Relaxed crystal structures

Ca2TaMoO6 (P21/m), relaxed in r2SCAN:
{"group": "P2_1/m", "cell": {"a": 5.468, "b": 7.849, "c": 5.663, "beta": 90.04}, "sites": [["Ca", "2e", 0.0088, 0.25, 0.5452], ["Ca", "2e", 0.4889, 0.25, 0.0622], ["Ta", "2a", 0, 0, 0], ["Mo", "2d", 0.5, 0, 0.5], ["O", "2e", 0.5978, 0.25, 0.4643], ["O", "2e", 0.9089, 0.25, 0.9694], ["O", "4f", 0.1899, 0.0485, 0.2884], ["O", "4f", 0.2931, 0.0467, 0.8078]]}

Zn2NiTa2O8 (C2/c), relaxed in r2SCAN:
{"group": "C2/c", "cell": {"a": 18.89, "b": 5.848, "c": 5.196, "beta": 90.26}, "sites": [["Zn", "8f", 0.2193, 0.1554, 0.2641], ["Ni", "4e", 0, 0.139, 0.25], ["Ta", "8f", 0.113, 0.339, 0.7606], ["O", "8f", 0.0575, 0.1203, 0.9149], ["O", "8f", 0.0675, 0.3836, 0.4219], ["O", "8f", 0.1782, 0.3995, 0.0598], ["O", "8f", 0.1925, 0.1454, 0.634]]}

BaTa2V2O11 (R-3m), relaxed in r2SCAN:
{"group": "R-3m", "cell": {"a": 5.552, "c": 28.278}, "sites": [["Ba", "3a", 0, 0, 0], ["Ta", "6c", 0, 0, 0.1307], ["V", "6c", 0, 0, 0.3984], ["O", "6c", 0, 0, 0.3404], ["O", "9d", 0.5, 0, 0.5], ["O", "18h", 0.1614, 0.8386, 0.0832]]}

Ba3MnTa2O9 (P-3m1), relaxed in r2SCAN:
{"group": "P-3m1", "cell": {"a": 5.821, "c": 7.167}, "sites": [["Ba", "1a", 0, 0, 0], ["Ba", "2d", "1/3", "2/3", 0.3376], ["Mn", "1b", 0, 0, 0.5], ["Ta", "2d", "1/3", "2/3", 0.8269], ["O", "3e", 0.5, 0, 0], ["O", "6i", 0.1738, 0.8262, 0.6795]]}
